Relaxed structures: Fm-3m Al(111) on P63/mmc SrIn2P2(0001)

9 cells of Al(111) on 4 of SrIn2P2(0001), with [01-1] along [11-20]; the film is strained by −2.6% and −2.6% in the plane and +2.2% along its normal. The learned potential PET-MAD placed the film on the substrate, for up to three pairs of terminations. DFT then relaxed up to 6 Å on each side of the interface, with the rest of the substrate held and the rest of the film rigid, and the same atoms of each slab alone.

The interface (Al54In24P24Sr12), relaxed in r2SCAN+rVV10:
114
Lattice="8.2152 0 0 -4.1076 7.1145 0 0 0 51.84" pbc="T T F"
In 2.053 1.188 6.638
In 6.161 1.188 6.638
In 0 4.745 6.638
In 4.107 4.745 6.638
P 0 2.374 7.851
P 4.108 2.374 7.851
P -2.054 5.932 7.851
P 2.054 5.932 7.851
Sr 0 0.002 9.778
Sr 4.108 0.002 9.778
Sr -2.054 3.559 9.778
Sr 2.054 3.559 9.778
P 2.054 1.186 11.761
P 6.161 1.186 11.761
P 0 4.743 11.761
P 4.108 4.743 11.761
In 0 2.372 12.895
In 4.108 2.372 12.895
In -2.054 5.929 12.895
In 2.054 5.929 12.895
In 0 2.372 15.674
In 4.108 2.372 15.674
In -2.054 5.929 15.674
In 2.054 5.929 15.674
P 2.054 1.186 16.809
P 6.161 1.186 16.809
P 0 4.743 16.809
P 4.108 4.743 16.809
Sr 0 0 18.755
Sr 4.108 0 18.755
Sr -2.054 3.557 18.755
Sr 2.054 3.557 18.755
P 0 2.372 20.701
P 4.108 2.372 20.701
P -2.054 5.929 20.701
P 2.054 5.929 20.701
In 2.054 1.186 21.835
In 6.161 1.186 21.835
In 0 4.743 21.835
In 4.108 4.743 21.835
In 2.054 1.186 24.614
In 6.161 1.186 24.614
In 0 4.743 24.614
In 4.108 4.743 24.614
P 0 2.372 25.749
P 4.108 2.372 25.749
P -2.054 5.929 25.749
P 2.054 5.929 25.749
Sr 4.101 0.001 27.682
Sr 2.053 3.562 27.694
Sr 6.15 3.563 27.692
Sr 4.102 7.11 27.692
P 2.056 1.182 29.632
P 6.137 1.184 29.621
P -0.014 4.759 29.635
P 4.092 4.747 29.679
In -0.012 2.37 30.737
In 4.101 2.367 30.826
In -2.06 5.932 30.829
In 2.033 5.938 30.829
Al 5.44 2.305 33.437
Al -1.413 4.663 33.441
Al 1.333 4.664 33.448
Al 2.706 7.043 33.446
Al -0.042 2.3 33.453
Al 2.696 2.307 33.45
Al 4.064 4.671 33.492
Al -2.786 7.041 33.454
Al -0.034 7.039 33.513
Al 2.738 0.694 35.849
Al 1.366 3.068 35.848
Al 4.117 3.06 35.826
Al -2.731 5.432 35.83
Al 2.737 5.438 35.833
Al -0.004 0.697 35.851
Al 5.481 0.697 35.854
Al -1.369 3.064 35.852
Al -0.001 5.432 35.853
Al 1.433 1.448 38.188
Al 4.171 1.448 38.188
Al 6.909 1.448 38.188
Al 0.063 3.819 38.188
Al 2.802 3.819 38.188
Al 5.54 3.819 38.188
Al -1.306 6.191 38.188
Al 1.433 6.191 38.188
Al 4.171 6.191 38.188
Al 0.063 2.238 40.535
Al 2.802 2.238 40.535
Al 5.54 2.238 40.535
Al -1.306 4.609 40.535
Al 1.433 4.609 40.535
Al 4.171 4.609 40.535
Al -2.675 6.981 40.535
Al 0.063 6.981 40.535
Al 2.802 6.981 40.535
Al 0.068 0.656 42.882
Al 2.807 0.656 42.882
Al 5.545 0.656 42.882
Al -1.301 3.028 42.882
Al 1.438 3.028 42.882
Al 4.176 3.028 42.882
Al -2.67 5.399 42.882
Al 0.068 5.399 42.882
Al 2.807 5.399 42.882
Al 1.44 1.442 45.248
Al 4.178 1.442 45.248
Al 6.916 1.442 45.248
Al 0.071 3.814 45.248
Al 2.809 3.814 45.248
Al 5.547 3.814 45.248
Al -1.299 6.185 45.248
Al 1.44 6.185 45.248
Al 4.178 6.185 45.248

The strained slab of Fm-3m Al(111) alone (Al54), relaxed in r2SCAN+rVV10:
54
Lattice="8.2152 0 0 -4.1076 7.1145 0 0 0 25.6" pbc="T T F"
Al -0.119 2.344 6.891
Al 2.619 2.344 6.891
Al 5.357 2.344 6.891
Al -1.489 4.716 6.891
Al 1.25 4.716 6.891
Al 3.988 4.716 6.891
Al -2.858 7.087 6.891
Al -0.12 7.087 6.891
Al 2.619 7.087 6.891
Al -0.066 0.734 9.29
Al 2.673 0.734 9.29
Al 5.411 0.734 9.29
Al -1.435 3.106 9.29
Al 1.304 3.106 9.29
Al 4.042 3.106 9.29
Al -2.804 5.477 9.29
Al -0.066 5.477 9.29
Al 2.673 5.477 9.29
Al 1.358 1.495 11.625
Al 4.096 1.495 11.625
Al 6.834 1.495 11.625
Al -0.012 3.867 11.625
Al 2.727 3.867 11.625
Al 5.465 3.867 11.625
Al -1.381 6.238 11.625
Al 1.357 6.238 11.625
Al 4.096 6.238 11.625
Al -0.012 2.286 13.972
Al 2.727 2.286 13.972
Al 5.465 2.286 13.972
Al -1.381 4.657 13.972
Al 1.357 4.657 13.972
Al 4.096 4.657 13.972
Al -2.75 7.029 13.972
Al -0.012 7.029 13.972
Al 2.727 7.029 13.972
Al -0.007 0.704 16.319
Al 2.732 0.704 16.319
Al 5.47 0.704 16.319
Al -1.376 3.075 16.319
Al 1.362 3.075 16.319
Al 4.101 3.075 16.319
Al -2.745 5.447 16.319
Al -0.007 5.447 16.319
Al 2.732 5.447 16.319
Al 1.365 1.49 18.685
Al 4.103 1.49 18.685
Al 6.841 1.49 18.685
Al -0.004 3.861 18.685
Al 2.734 3.861 18.685
Al 5.472 3.861 18.685
Al -1.374 6.233 18.685
Al 1.365 6.233 18.685
Al 4.103 6.233 18.685
